Relaxed structures from a DFT study of these cases:
- aniline adsorbed on α-cristobalite SiO2(101) with 4.9 single silanols per nm²
- the reaction OH* + aniline → NHPh* + H2O on α-cristobalite SiO2(101) with 4.9 single silanols per nm²
- the reaction aniline → NHPh* + H* (by N-H scission, opening one of the surface's Si-O bonds) on α-cristobalite SiO2(101) with 4.9 single silanols per nm²

They can include metastable forms and reference structures, such as a clean host or a free molecule. Learned potentials proposed many of the starting structures, and made any amorphous part.

A slab (C6H23NO64Si32), relaxed in r2SCAN+rVV10 with the first 40 atoms held:
126
Lattice="12.8567 0 0 -2.0524 12.6918 0 0 0 30" pbc="T T F"
H 7.08 2.814 6
H 3.353 5.987 6
H -0.375 9.16 6
H 8.755 12.333 6
H 1.73 0.184 6.474
H 10.859 3.357 6.474
H 7.132 6.53 6.474
H 3.405 9.703 6.474
O 5.86 1.102 7.332
O 2.133 4.275 7.332
O 11.262 7.448 7.332
O 7.535 10.621 7.332
Si 6.589 2.542 7.355
Si 2.862 5.715 7.355
Si -0.866 8.888 7.355
Si 8.264 12.061 7.355
Si 2.254 0.294 7.843
O 9.266 0.518 7.774
Si 11.383 3.467 7.843
O 5.539 3.691 7.774
Si 7.656 6.64 7.843
O 1.812 6.864 7.774
Si 3.929 9.813 7.843
O 10.942 10.037 7.774
O 0 2.816 7.898
O 9.129 5.989 7.898
O 5.402 9.162 7.898
O 1.675 12.335 7.898
Si 5.232 0.017 8.345
O 2.383 1.84 8.29
Si 1.505 3.19 8.345
O 11.512 5.013 8.29
Si 10.634 6.363 8.345
O 7.785 8.186 8.29
Si 6.907 9.536 8.345
O 4.058 11.358 8.29
O 7.806 2.577 8.414
O 4.078 5.75 8.414
O 0.351 8.923 8.414
O 9.48 12.096 8.414
Si 1.647 8.068 8.843
Si 10.777 11.237 8.85
Si 9.106 1.719 8.854
O 10.408 2.676 8.864
Si 5.375 4.892 8.854
O 6.68 5.845 8.865
O 2.956 9.015 8.868
O -0.774 12.189 8.866
O 5.293 0.648 9.826
O 1.528 3.824 9.83
O 10.678 6.994 9.828
O 6.923 10.158 9.835
O 1.409 7.505 10.336
O 10.566 10.646 10.339
O 8.929 1.152 10.355
O 5.164 4.326 10.352
O 1.867 11.614 11.229
Si 4.674 0.356 11.282
O 0.179 2.096 11.262
Si 0.919 3.533 11.294
O 9.254 5.321 11.263
Si 10.058 6.724 11.288
O 5.619 8.456 11.346
Si 6.338 9.905 11.316
O 3.624 1.532 11.633
O -0.125 4.702 11.686
O 9.048 7.924 11.661
O 5.295 11.077 11.689
Si 1.988 7.656 11.834
Si -1.724 10.813 11.846
Si 9.453 1.337 11.879
Si 5.699 4.476 11.874
O 3.457 7.002 11.916
O 7.179 3.852 12.006
O -0.249 10.167 11.965
O 10.926 0.704 12.061
O 9.566 2.896 12.291
O 5.811 6.024 12.332
O 2.115 9.199 12.309
Si 1.271 10.582 12.321
O -1.6 12.366 12.257
O 5.833 0.377 12.404
Si 12.468 1.051 12.371
O 2.109 3.557 12.389
Si 8.704 4.255 12.359
O 11.239 6.717 12.393
Si 4.957 7.4 12.376
O 7.549 9.96 12.387
O 8.426 0.555 12.844
Si 3.411 2.672 12.761
O 4.69 3.659 12.842
Si -0.294 5.875 12.788
O 1 6.848 12.827
Si 8.84 9.073 12.78
Si 5.115 12.24 12.812
O 10.149 10.017 12.856
O 1.428 11.368 13.737
O -0.249 1.686 13.857
O 8.909 4.859 13.855
O 4.968 8.064 13.856
H 8.667 5.777 14.023
H 0.646 1.843 14.182
O 3.078 1.965 14.191
O 8.584 8.348 14.218
H 3.415 1.068 14.299
O -0.394 5.314 14.305
O 4.987 11.612 14.299
H 4.206 7.783 14.421
H 4.418 10.842 14.392
H 11.723 4.735 14.514
H 1.134 10.934 14.55
H 7.729 8.532 14.62
H 2.173 6.577 14.997
H 0.162 7.728 15.184
N 2.785 7.256 15.436
C 0.706 8.525 15.676
C 2.076 8.388 15.903
H -1.025 9.758 15.925
C 0.04 9.666 16.107
H 3.319 6.805 16.168
C 2.77 9.409 16.557
H 3.839 9.311 16.719
C 0.729 10.68 16.77
C 2.097 10.542 16.993
H 0.206 11.566 17.107
H 2.648 11.327 17.496

A slab (C6H23NO64Si32), relaxed in r2SCAN+rVV10 with the first 40 atoms held:
126
Lattice="12.8567 0 0 -2.0524 12.6918 0 0 0 30" pbc="T T F"
H 7.08 2.814 6
H 3.353 5.987 6
H -0.375 9.16 6
H 8.755 12.333 6
H 1.73 0.184 6.474
H 10.859 3.357 6.474
H 7.132 6.53 6.474
H 3.405 9.703 6.474
O 5.86 1.102 7.332
O 2.133 4.275 7.332
O 11.262 7.448 7.332
O 7.535 10.621 7.332
Si 6.589 2.542 7.355
Si 2.862 5.715 7.355
Si -0.866 8.888 7.355
Si 8.264 12.061 7.355
Si 2.254 0.294 7.843
O 9.266 0.518 7.774
Si 11.383 3.467 7.843
O 5.539 3.691 7.774
Si 7.656 6.64 7.843
O 1.812 6.864 7.774
Si 3.929 9.813 7.843
O 10.942 10.037 7.774
O 0 2.816 7.898
O 9.129 5.989 7.898
O 5.402 9.162 7.898
O 1.675 12.335 7.898
Si 5.232 0.017 8.345
O 2.383 1.84 8.29
Si 1.505 3.19 8.345
O 11.512 5.013 8.29
Si 10.634 6.363 8.345
O 7.785 8.186 8.29
Si 6.907 9.536 8.345
O 4.058 11.358 8.29
O 7.806 2.577 8.414
O 4.078 5.75 8.414
O 0.351 8.923 8.414
O 9.48 12.096 8.414
Si 9.107 1.72 8.854
O 10.408 2.676 8.863
Si 5.377 4.89 8.851
O 6.678 5.847 8.865
Si 1.651 8.067 8.854
O 2.955 9.019 8.865
Si 10.776 11.238 8.851
O -0.774 12.188 8.866
O 5.272 0.653 9.823
O 1.536 3.829 9.825
O 10.667 7.004 9.823
O 6.898 10.169 9.831
O 5.178 4.295 10.34
O 10.541 10.668 10.344
O 8.933 1.157 10.357
O 1.461 7.515 10.364
O 0.117 2.125 11.229
O 9.189 5.338 11.21
O 1.779 11.66 11.22
Si 4.608 0.392 11.265
Si 0.877 3.554 11.266
Si 9.986 6.746 11.257
O 5.477 8.533 11.312
Si 6.261 9.953 11.297
O 3.575 1.594 11.583
O -0.161 4.745 11.607
O 8.974 7.953 11.598
O 5.258 11.162 11.657
Si 9.414 1.374 11.89
Si 5.658 4.502 11.873
Si 1.927 7.708 11.903
Si 11.054 10.842 11.869
O -0.329 10.205 12.02
O 10.885 0.76 12.137
O 7.136 3.9 12.107
O 5.769 6.071 12.229
O 3.396 7.089 12.151
O 9.536 2.943 12.264
O 2.023 9.261 12.338
Si 1.19 10.648 12.341
O -1.667 12.398 12.281
O 5.753 0.423 12.401
Si 12.437 1.103 12.376
O 2.034 3.583 12.397
Si 8.674 4.303 12.354
O 11.143 6.737 12.39
Si 4.948 7.449 12.396
O 7.454 9.961 12.388
Si 3.354 2.706 12.741
Si -0.39 5.877 12.74
O 8.362 0.613 12.842
O 4.617 3.714 12.829
O 0.877 6.883 12.828
Si 8.75 9.071 12.752
O 10.038 10.048 12.847
Si 5.046 12.3 12.804
O 1.365 11.485 13.723
O -0.179 1.803 13.831
O 8.869 5.019 13.809
O 5.133 8.028 13.906
O 3.02 1.958 14.148
H 3.36 1.058 14.24
H 0.73 1.764 14.161
H 9.749 4.941 14.199
O -0.688 5.178 14.18
H 6.031 8.243 14.191
O 8.404 8.336 14.162
H -0.383 4.272 14.304
H 8.668 7.413 14.254
O 4.902 11.669 14.283
H 4.075 11.228 14.507
H 1.063 11.105 14.564
H 1.99 6.857 14.868
H 3.531 7.5 15.155
N 2.561 7.464 15.435
H -0.029 8.03 15.407
C 1.992 8.649 15.82
C 0.599 8.829 15.786
C 0.028 10.006 16.25
H -1.049 10.119 16.216
C 2.789 9.698 16.315
H 3.865 9.567 16.356
C 0.823 11.04 16.748
C 2.208 10.868 16.775
H 0.372 11.953 17.115
H 2.843 11.658 17.159

A slab (C6H23NO64Si32), relaxed in r2SCAN+rVV10 with the first 40 atoms held:
126
Lattice="12.8567 0 0 -2.0524 12.6918 0 0 0 30" pbc="T T F"
H 7.08 2.814 6
H 3.353 5.987 6
H -0.375 9.16 6
H 8.755 12.333 6
H 1.73 0.184 6.474
H 10.859 3.357 6.474
H 7.132 6.53 6.474
H 3.405 9.703 6.474
O 5.86 1.102 7.332
O 2.133 4.275 7.332
O 11.262 7.448 7.332
O 7.535 10.621 7.332
Si 6.589 2.542 7.355
Si 2.862 5.715 7.355
Si -0.866 8.888 7.355
Si 8.264 12.061 7.355
Si 2.254 0.294 7.843
O 9.266 0.518 7.774
Si 11.383 3.467 7.843
O 5.539 3.691 7.774
Si 7.656 6.64 7.843
O 1.812 6.864 7.774
Si 3.929 9.813 7.843
O 10.942 10.037 7.774
O 0 2.816 7.898
O 9.129 5.989 7.898
O 5.402 9.162 7.898
O 1.675 12.335 7.898
Si 5.232 0.017 8.345
O 2.383 1.84 8.29
Si 1.505 3.19 8.345
O 11.512 5.013 8.29
Si 10.634 6.363 8.345
O 7.785 8.186 8.29
Si 6.907 9.536 8.345
O 4.058 11.358 8.29
O 7.806 2.577 8.414
O 4.078 5.75 8.414
O 0.351 8.923 8.414
O 9.48 12.096 8.414
Si 9.108 1.721 8.85
O 10.408 2.679 8.862
Si 5.377 4.889 8.851
O 6.678 5.847 8.864
Si 1.652 8.067 8.855
O 2.954 9.021 8.864
Si 10.774 11.237 8.851
O -0.775 12.187 8.866
O 5.274 0.64 9.831
O 1.532 3.828 9.826
O 10.672 7.01 9.82
O 6.891 10.166 9.834
O 8.94 1.154 10.35
O 5.181 4.289 10.338
O 10.526 10.662 10.339
O 1.477 7.515 10.366
O 0.121 2.125 11.239
O 9.183 5.347 11.196
Si 9.984 6.752 11.249
O 1.758 11.672 11.24
Si 4.614 0.389 11.278
Si 0.879 3.556 11.271
O 5.463 8.541 11.325
Si 6.255 9.958 11.303
O 3.588 1.602 11.588
O -0.16 4.746 11.615
O 8.97 7.958 11.586
O 5.261 11.169 11.675
Si 9.419 1.384 11.88
Si 5.665 4.502 11.869
Si 1.926 7.711 11.91
Si 11.048 10.833 11.861
O -0.338 10.187 11.992
O 10.885 0.76 12.137
O 7.143 3.903 12.106
O 9.555 2.957 12.237
O 5.772 6.074 12.211
O 3.394 7.103 12.192
Si 8.683 4.308 12.341
O 2.02 9.267 12.342
Si 1.17 10.644 12.344
O -1.667 12.389 12.268
O 5.748 0.407 12.424
Si 12.439 1.094 12.378
O 2.039 3.586 12.398
O 11.137 6.741 12.387
Si 4.953 7.448 12.407
O 7.452 9.959 12.391
Si 3.361 2.714 12.743
Si -0.394 5.886 12.739
Si 8.748 9.069 12.745
O 8.351 0.655 12.829
O 4.626 3.721 12.833
O 0.871 6.889 12.824
O 10.036 10.042 12.847
Si 5.059 12.307 12.827
O 1.287 11.467 13.743
O -0.174 1.775 13.841
O 8.889 5.021 13.798
O 5.194 8.006 13.922
O 8.397 8.315 14.149
H 3.368 1.069 14.243
H 0.738 1.74 14.162
O 3.029 1.969 14.154
H 9.777 4.943 14.171
O -0.727 5.194 14.178
H 8.682 7.397 14.23
H 6.119 8.162 14.163
O 4.992 11.715 14.313
H -0.345 4.327 14.35
H 1.141 11.006 14.58
H 4.339 11.055 14.623
H 2.063 7.799 15.007
H -0.38 7.707 15.278
H 4.085 8.946 15.419
C 1.549 8.584 15.55
C 0.17 8.538 15.703
N 3.651 9.768 15.824
C 2.284 9.645 16.086
C -0.501 9.537 16.401
H 11.279 9.501 16.51
H 4.194 10.144 16.589
C 1.61 10.643 16.802
C 0.23 10.581 16.958
H 2.171 11.475 17.214
H -0.275 11.365 17.51

A slab (C6H23NO64Si32), relaxed in r2SCAN+rVV10 with the first 40 atoms held:
126
Lattice="12.8567 0 0 -2.0524 12.6918 0 0 0 30" pbc="T T F"
H 7.08 2.814 6
H 3.353 5.987 6
H -0.375 9.16 6
H 8.755 12.333 6
H 1.73 0.184 6.474
H 10.859 3.357 6.474
H 7.132 6.53 6.474
H 3.405 9.703 6.474
O 5.86 1.102 7.332
O 2.133 4.275 7.332
O 11.262 7.448 7.332
O 7.535 10.621 7.332
Si 6.589 2.542 7.355
Si 2.862 5.715 7.355
Si -0.866 8.888 7.355
Si 8.264 12.061 7.355
Si 2.254 0.294 7.843
O 9.266 0.518 7.774
Si 11.383 3.467 7.843
O 5.539 3.691 7.774
Si 7.656 6.64 7.843
O 1.812 6.864 7.774
Si 3.929 9.813 7.843
O 10.942 10.037 7.774
O 0 2.816 7.898
O 9.129 5.989 7.898
O 5.402 9.162 7.898
O 1.675 12.335 7.898
Si 5.232 0.017 8.345
O 2.383 1.84 8.29
Si 1.505 3.19 8.345
O 11.512 5.013 8.29
Si 10.634 6.363 8.345
O 7.785 8.186 8.29
Si 6.907 9.536 8.345
O 4.058 11.358 8.29
O 7.806 2.577 8.414
O 4.078 5.75 8.414
O 0.351 8.923 8.414
O 9.48 12.096 8.414
Si 9.107 1.719 8.856
O 10.407 2.677 8.862
Si 5.377 4.891 8.851
O 6.678 5.849 8.864
Si 1.65 8.064 8.852
O 2.953 9.019 8.864
Si 10.782 11.239 8.852
O -0.776 12.197 8.864
O 5.245 0.671 9.816
O 1.525 3.843 9.819
O 10.642 7.008 9.825
O 6.904 10.172 9.829
O 5.189 4.296 10.341
O 1.448 7.484 10.346
O 8.939 1.152 10.36
O 10.611 10.661 10.353
O 0.031 2.212 11.226
O 1.727 11.718 11.243
Si 4.564 0.444 11.254
Si 0.835 3.619 11.252
O 9.154 5.383 11.251
Si 9.963 6.784 11.267
O 5.439 8.57 11.308
Si 6.227 9.984 11.28
O 3.542 1.657 11.568
O -0.172 4.838 11.575
O 8.964 8.01 11.605
O 5.238 11.216 11.598
Si 9.384 1.387 11.903
Si 5.649 4.535 11.876
Si 1.92 7.71 11.88
Si 11.078 10.905 11.886
O 3.382 7.081 12.13
O 10.855 0.784 12.196
O 9.508 2.96 12.248
O 7.116 3.928 12.157
O 5.769 6.109 12.199
O 2.05 9.279 12.226
O -0.316 10.303 12.184
O -1.674 12.478 12.225
O 5.717 0.487 12.381
Si 12.409 1.163 12.372
O 1.986 3.63 12.39
Si 8.659 4.325 12.385
O 11.119 6.799 12.4
Si 4.923 7.471 12.39
O 7.412 10.011 12.391
Si 1.243 10.666 12.387
Si 3.315 2.769 12.726
Si -0.406 5.943 12.738
Si 8.735 9.15 12.728
O 8.317 0.624 12.843
O 4.583 3.768 12.825
O 0.856 6.948 12.834
O 10.005 10.143 12.834
Si 4.986 12.323 12.769
O -0.155 1.836 13.831
O 1.522 11.325 13.849
O 8.892 5.002 13.85
O 5.116 8.044 13.897
H 0.77 1.805 14.119
O 2.957 2.035 14.138
O -0.745 5.201 14.149
H 2.445 11.299 14.148
H 9.796 4.942 14.19
H 6.031 8.166 14.176
O 8.388 8.465 14.175
O 4.605 11.627 14.17
H 3.393 1.198 14.332
H -0.335 4.344 14.308
H 8.776 7.605 14.367
H 5.279 11.11 14.686
H 8.492 11.983 14.854
H 7.245 9.962 15.367
H 11.182 1.531 15.64
C 7.971 12.433 15.695
N 6.5 10.499 15.798
C 10.376 1.008 16.139
C 6.934 11.741 16.317
H 6.026 9.929 16.487
C 9.698 1.597 17.199
C 6.255 12.329 17.382
H 9.973 2.588 17.54
C 8.664 0.906 17.818
H 5.438 11.797 17.858
H 8.128 1.354 18.646

A slab (C6H23NO64Si32), relaxed in r2SCAN+rVV10 with the first 40 atoms held:
126
Lattice="12.8567 0 0 -2.0524 12.6918 0 0 0 30" pbc="T T F"
H 7.08 2.814 6
H 3.353 5.987 6
H -0.375 9.16 6
H 8.755 12.333 6
H 1.73 0.184 6.474
H 10.859 3.357 6.474
H 7.132 6.53 6.474
H 3.405 9.703 6.474
O 5.86 1.102 7.332
O 2.133 4.275 7.332
O 11.262 7.448 7.332
O 7.535 10.621 7.332
Si 6.589 2.542 7.355
Si 2.862 5.715 7.355
Si -0.866 8.888 7.355
Si 8.264 12.061 7.355
Si 2.254 0.294 7.843
O 9.266 0.518 7.774
Si 11.383 3.467 7.843
O 5.539 3.691 7.774
Si 7.656 6.64 7.843
O 1.812 6.864 7.774
Si 3.929 9.813 7.843
O 10.942 10.037 7.774
O 0 2.816 7.898
O 9.129 5.989 7.898
O 5.402 9.162 7.898
O 1.675 12.335 7.898
Si 5.232 0.017 8.345
O 2.383 1.84 8.29
Si 1.505 3.19 8.345
O 11.512 5.013 8.29
Si 10.634 6.363 8.345
O 7.785 8.186 8.29
Si 6.907 9.536 8.345
O 4.058 11.358 8.29
O 7.806 2.577 8.414
O 4.078 5.75 8.414
O 0.351 8.923 8.414
O 9.48 12.096 8.414
Si 1.645 8.067 8.847
Si 10.777 11.239 8.847
Si 9.106 1.719 8.854
O 10.408 2.675 8.863
Si 5.376 4.893 8.859
O 6.682 5.844 8.865
O 2.956 9.011 8.868
O -0.772 12.189 8.865
O 5.288 0.632 9.834
O 1.56 3.829 9.822
O 10.659 6.99 9.833
O 6.948 10.143 9.839
O 1.376 7.517 10.342
O 10.547 10.671 10.34
O 8.931 1.147 10.354
O 5.168 4.35 10.369
O 0.15 2.082 11.18
O 1.862 11.591 11.243
Si 4.672 0.333 11.292
Si 0.905 3.511 11.253
O 9.236 5.304 11.255
Si 10.021 6.719 11.287
O 5.571 8.445 11.297
Si 6.334 9.875 11.305
O 3.621 1.515 11.632
O -0.152 4.677 11.61
O 5.304 11.067 11.65
O 9.016 7.918 11.668
Si 11.1 10.84 11.848
Si 9.425 1.34 11.886
Si 5.652 4.51 11.909
O 3.395 7.008 11.929
Si 1.921 7.648 11.854
O -0.288 10.185 11.96
O 10.91 0.739 12.1
O 7.134 3.901 12.089
Si 12.46 1.083 12.341
O 9.522 2.902 12.287
Si 1.228 10.587 12.344
O -1.618 12.394 12.274
O 5.828 0.354 12.417
O 2.058 3.518 12.387
Si 8.672 4.272 12.377
O 5.732 6.054 12.385
O 11.207 6.697 12.393
Si 4.892 7.44 12.369
O 2.032 9.18 12.367
O 7.503 9.89 12.421
Si -0.348 5.811 12.742
O 8.401 0.541 12.838
Si 3.378 2.652 12.756
O 4.631 3.668 12.845
O 0.941 6.792 12.826
Si 8.838 9.06 12.81
O 10.1 10.068 12.847
Si 5.107 12.197 12.801
O 1.347 11.412 13.738
O -0.172 1.815 13.787
O 8.8 4.952 13.85
O 4.882 8.193 13.807
H 0.736 1.777 14.123
O 3.032 1.929 14.177
H -0.455 4.159 14.239
O -0.607 5.112 14.191
H 9.688 5.063 14.207
H 4.935 10.531 14.249
O 4.944 11.495 14.248
H 3.358 1.024 14.267
O 8.75 8.411 14.289
H 8.22 7.616 14.393
H 4.114 7.952 14.383
H 1.084 10.989 14.567
H 2.173 6.689 15.016
H 0.078 7.691 15.081
N 2.716 7.431 15.442
C 0.533 8.525 15.599
H -1.302 9.614 15.755
C 1.899 8.499 15.885
C -0.244 9.608 15.992
H 3.286 7.049 16.187
C 2.477 9.567 16.572
C 0.331 10.671 16.685
H 3.542 9.562 16.775
C 1.694 10.64 16.974
H -0.275 11.513 16.994
H 2.156 11.465 17.502

A slab (C6H23NO64Si32), relaxed in r2SCAN+rVV10 with the first 40 atoms held:
126
Lattice="12.8567 0 0 -2.0524 12.6918 0 0 0 30" pbc="T T F"
H 7.08 2.814 6
H 3.353 5.987 6
H -0.375 9.16 6
H 8.755 12.333 6
H 1.73 0.184 6.474
H 10.859 3.357 6.474
H 7.132 6.53 6.474
H 3.405 9.703 6.474
O 5.86 1.102 7.332
O 2.133 4.275 7.332
O 11.262 7.448 7.332
O 7.535 10.621 7.332
Si 6.589 2.542 7.355
Si 2.862 5.715 7.355
Si -0.866 8.888 7.355
Si 8.264 12.061 7.355
Si 2.254 0.294 7.843
O 9.266 0.518 7.774
Si 11.383 3.467 7.843
O 5.539 3.691 7.774
Si 7.656 6.64 7.843
O 1.812 6.864 7.774
Si 3.929 9.813 7.843
O 10.942 10.037 7.774
O 0 2.816 7.898
O 9.129 5.989 7.898
O 5.402 9.162 7.898
O 1.675 12.335 7.898
Si 5.232 0.017 8.345
O 2.383 1.84 8.29
Si 1.505 3.19 8.345
O 11.512 5.013 8.29
Si 10.634 6.363 8.345
O 7.785 8.186 8.29
Si 6.907 9.536 8.345
O 4.058 11.358 8.29
O 7.806 2.577 8.414
O 4.078 5.75 8.414
O 0.351 8.923 8.414
O 9.48 12.096 8.414
Si 5.374 4.892 8.848
Si 9.103 1.721 8.854
O 10.41 2.671 8.865
O 6.68 5.844 8.866
Si 1.653 8.067 8.853
O 2.954 9.023 8.862
Si 10.779 11.238 8.856
O -0.774 12.192 8.864
O 5.269 0.661 9.82
O 1.516 3.809 9.837
O 10.673 6.984 9.831
O 6.931 10.172 9.827
O 5.138 4.312 10.334
O 8.886 1.17 10.358
O 1.484 7.504 10.358
O 10.585 10.672 10.359
Si 4.59 0.382 11.249
O 9.224 5.306 11.24
O 5.522 8.467 11.242
O 1.758 11.657 11.194
O 0.074 2.147 11.276
Si 0.862 3.563 11.29
Si 10.02 6.718 11.279
Si 6.283 9.897 11.274
O 3.556 1.572 11.591
O -0.139 4.776 11.645
O 8.997 7.927 11.603
O 5.244 11.083 11.627
Si 9.367 1.345 11.894
Si 5.662 4.486 11.854
Si 1.964 7.712 11.892
Si 11.06 10.862 11.897
O 7.129 3.84 12.001
O 10.835 0.713 12.089
O 3.435 7.098 12.142
O -0.314 10.266 12.119
O 9.484 2.895 12.341
O 5.797 6.041 12.264
O 2.076 9.277 12.283
O -1.697 12.423 12.304
O 5.741 0.393 12.385
Si 12.367 1.105 12.389
O 2.034 3.549 12.409
Si 8.644 4.279 12.354
O 11.174 6.729 12.408
Si 4.99 7.434 12.381
O 7.447 9.919 12.396
Si 1.23 10.647 12.355
Si 3.364 2.697 12.738
O 8.329 0.529 12.833
O 4.629 3.698 12.819
Si -0.334 5.914 12.792
O 0.912 6.94 12.835
Si 8.764 9.043 12.752
O 10.029 10.047 12.842
Si 5.008 12.224 12.751
O 8.805 5.085 13.753
O 5.234 8.104 13.848
O 1.441 11.39 13.797
O 12.466 1.779 13.867
H 3.256 1.015 14.213
H 0.488 1.934 14.229
O 3.147 1.975 14.186
H 6.151 8.082 14.16
O 8.415 8.301 14.16
H 2.332 11.327 14.167
O 4.653 11.539 14.186
O -0.434 5.255 14.265
H 8.75 7.4 14.264
H 11.857 4.483 14.361
H 5.047 10.683 14.384
H 8.722 4.599 14.591
H 6.292 1.775 15.102
H 8.729 1.485 15.255
H 4.381 3.177 15.526
C 6.898 2.528 15.595
C 8.271 2.367 15.687
C 6.27 3.654 16.157
N 4.903 3.768 16.155
C 9.064 3.326 16.32
H 4.514 4.685 16.292
H 10.134 3.186 16.403
C 7.074 4.624 16.776
C 8.448 4.455 16.86
H 6.607 5.501 17.211
H 9.046 5.213 17.353

A slab (H16O64Si32), relaxed in r2SCAN+rVV10 with the first 40 atoms held:
112
Lattice="12.8567 0 0 -2.0524 12.6918 0 0 0 30" pbc="T T F"
H 7.08 2.814 6
H 3.353 5.987 6
H -0.375 9.16 6
H 8.755 12.333 6
H 1.73 0.184 6.474
H 10.859 3.357 6.474
H 7.132 6.53 6.474
H 3.405 9.703 6.474
O 5.86 1.102 7.332
O 2.133 4.275 7.332
O 11.262 7.448 7.332
O 7.535 10.621 7.332
Si 6.589 2.542 7.355
Si 2.862 5.715 7.355
Si -0.866 8.888 7.355
Si 8.264 12.061 7.355
Si 2.254 0.294 7.843
O 9.266 0.518 7.774
Si 11.383 3.467 7.843
O 5.539 3.691 7.774
Si 7.656 6.64 7.843
O 1.812 6.864 7.774
Si 3.929 9.813 7.843
O 10.942 10.037 7.774
O 0 2.816 7.898
O 9.129 5.989 7.898
O 5.402 9.162 7.898
O 1.675 12.335 7.898
Si 5.232 0.017 8.345
O 2.383 1.84 8.29
Si 1.505 3.19 8.345
O 11.512 5.013 8.29
Si 10.634 6.363 8.345
O 7.785 8.186 8.29
Si 6.907 9.536 8.345
O 4.058 11.358 8.29
O 7.806 2.577 8.414
O 4.078 5.75 8.414
O 0.351 8.923 8.414
O 9.48 12.096 8.414
Si 10.775 11.237 8.85
Si 9.107 1.72 8.853
O 10.408 2.676 8.863
Si 5.378 4.893 8.855
O 6.68 5.848 8.863
Si 1.65 8.066 8.855
O 2.953 9.02 8.865
O -0.774 12.187 8.866
O 5.257 0.625 9.84
O 1.532 3.827 9.826
O 10.666 7.008 9.821
O 6.927 10.179 9.822
O 10.531 10.662 10.338
O 8.93 1.151 10.353
O 5.19 4.33 10.359
O 1.454 7.513 10.362
O 0.109 2.133 11.238
O 9.203 5.334 11.214
O 5.467 8.518 11.232
Si 4.609 0.398 11.297
Si 0.869 3.563 11.268
Si 9.988 6.75 11.255
Si 6.258 9.933 11.264
O 1.729 11.694 11.296
O 3.609 1.627 11.613
O -0.164 4.758 11.605
O 8.966 7.951 11.591
O 5.246 11.141 11.608
Si 9.404 1.366 11.888
Si 5.666 4.543 11.895
Si 1.918 7.696 11.904
Si 11.036 10.839 11.864
O -0.351 10.192 12.017
O 10.877 0.755 12.136
O 7.139 3.935 12.137
O 3.398 7.103 12.134
O 9.522 2.934 12.263
O 5.775 6.109 12.276
O 2.01 9.253 12.341
O -1.674 12.396 12.267
O 5.764 0.4 12.426
Si 12.43 1.1 12.377
O 2.029 3.596 12.395
Si 8.687 4.309 12.367
O 11.146 6.758 12.386
Si 4.943 7.487 12.375
O 7.422 9.937 12.387
Si 1.162 10.627 12.37
Si -0.397 5.886 12.746
Si 8.732 9.063 12.747
O 8.347 0.597 12.829
Si 3.359 2.747 12.756
O 4.617 3.758 12.845
O 0.877 6.88 12.837
O 10.008 10.055 12.837
Si 5.055 12.251 12.781
O -0.188 1.785 13.838
O 8.916 5.018 13.819
O 5.144 8.192 13.833
O 1.292 11.365 13.818
H 0.72 1.746 14.17
O 3.013 2.026 14.175
H 9.816 4.962 14.169
O -0.753 5.171 14.165
H 6.046 8.182 14.181
O 8.385 8.326 14.156
H 4.887 10.572 14.239
O 4.895 11.535 14.221
H -0.38 4.298 14.33
H 8.702 7.422 14.272
H 3.451 1.187 14.359
H 1.377 10.816 14.6

A slab (H16O64Si32), relaxed in r2SCAN+rVV10 with the first 40 atoms held:
112
Lattice="12.8567 0 0 -2.0524 12.6918 0 0 0 30" pbc="T T F"
H 7.08 2.814 6
H 3.353 5.987 6
H -0.375 9.16 6
H 8.755 12.333 6
H 1.73 0.184 6.474
H 10.859 3.357 6.474
H 7.132 6.53 6.474
H 3.405 9.703 6.474
O 5.86 1.102 7.332
O 2.133 4.275 7.332
O 11.262 7.448 7.332
O 7.535 10.621 7.332
Si 6.589 2.542 7.355
Si 2.862 5.715 7.355
Si -0.866 8.888 7.355
Si 8.264 12.061 7.355
Si 2.254 0.294 7.843
O 9.266 0.518 7.774
Si 11.383 3.467 7.843
O 5.539 3.691 7.774
Si 7.656 6.64 7.843
O 1.812 6.864 7.774
Si 3.929 9.813 7.843
O 10.942 10.037 7.774
O 0 2.816 7.898
O 9.129 5.989 7.898
O 5.402 9.162 7.898
O 1.675 12.335 7.898
Si 5.232 0.017 8.345
O 2.383 1.84 8.29
Si 1.505 3.19 8.345
O 11.512 5.013 8.29
Si 10.634 6.363 8.345
O 7.785 8.186 8.29
Si 6.907 9.536 8.345
O 4.058 11.358 8.29
O 7.806 2.577 8.414
O 4.078 5.75 8.414
O 0.351 8.923 8.414
O 9.48 12.096 8.414
Si 9.105 1.72 8.848
O 10.41 2.672 8.865
Si 5.379 4.893 8.854
O 6.681 5.848 8.863
Si 1.65 8.066 8.855
O 2.953 9.021 8.863
Si 10.775 11.236 8.851
O -0.776 12.191 8.866
O 5.264 0.63 9.838
O 1.522 3.802 9.839
O 10.673 7.016 9.817
O 6.925 10.186 9.819
O 8.902 1.15 10.343
O 10.54 10.661 10.341
O 5.202 4.327 10.358
O 1.458 7.502 10.357
O 9.255 5.314 11.207
O 5.48 8.519 11.23
Si 4.609 0.411 11.293
O 0.112 2.153 11.334
Si 0.891 3.575 11.301
Si 10.005 6.748 11.253
Si 6.264 9.937 11.266
O 1.713 11.721 11.301
O 3.631 1.658 11.607
O -0.129 4.78 11.634
O 8.96 7.927 11.594
O 5.251 11.142 11.618
Si 9.394 1.35 11.869
Si 5.701 4.548 11.885
Si 1.941 7.716 11.891
Si 11.048 10.816 11.869
O -0.337 10.185 12.02
O 10.857 0.691 12.078
O 7.177 3.937 12.114
O 3.414 7.099 12.115
O 9.554 2.91 12.258
O 5.804 6.114 12.259
O 2.043 9.278 12.285
O -1.69 12.376 12.292
O 5.752 0.379 12.435
Si 12.394 1.066 12.379
O 2.06 3.601 12.418
Si 8.726 4.294 12.357
O 11.163 6.777 12.383
Si 4.956 7.484 12.37
O 7.437 9.938 12.377
Si 1.173 10.637 12.384
Si 8.733 9.048 12.744
O 8.342 0.606 12.832
Si 3.407 2.765 12.77
Si -0.371 5.929 12.754
O 0.901 6.917 12.841
O 10.019 10.027 12.836
Si 5.057 12.251 12.791
O 4.67 3.764 12.852
O 8.952 4.997 13.812
O 5.136 8.175 13.832
O -0.242 1.747 13.858
O 1.275 11.224 13.888
H 1.557 12.129 14.048
H 9.858 4.973 14.148
O 3.209 2.023 14.204
O -0.738 5.236 14.185
H 6.038 8.231 14.175
O 8.375 8.321 14.155
O 4.962 11.564 14.247
H 8.685 7.417 14.281
H 4.63 10.663 14.306
H -0.239 4.454 14.435
H 2.292 1.912 14.476
H 12.226 1.278 14.601
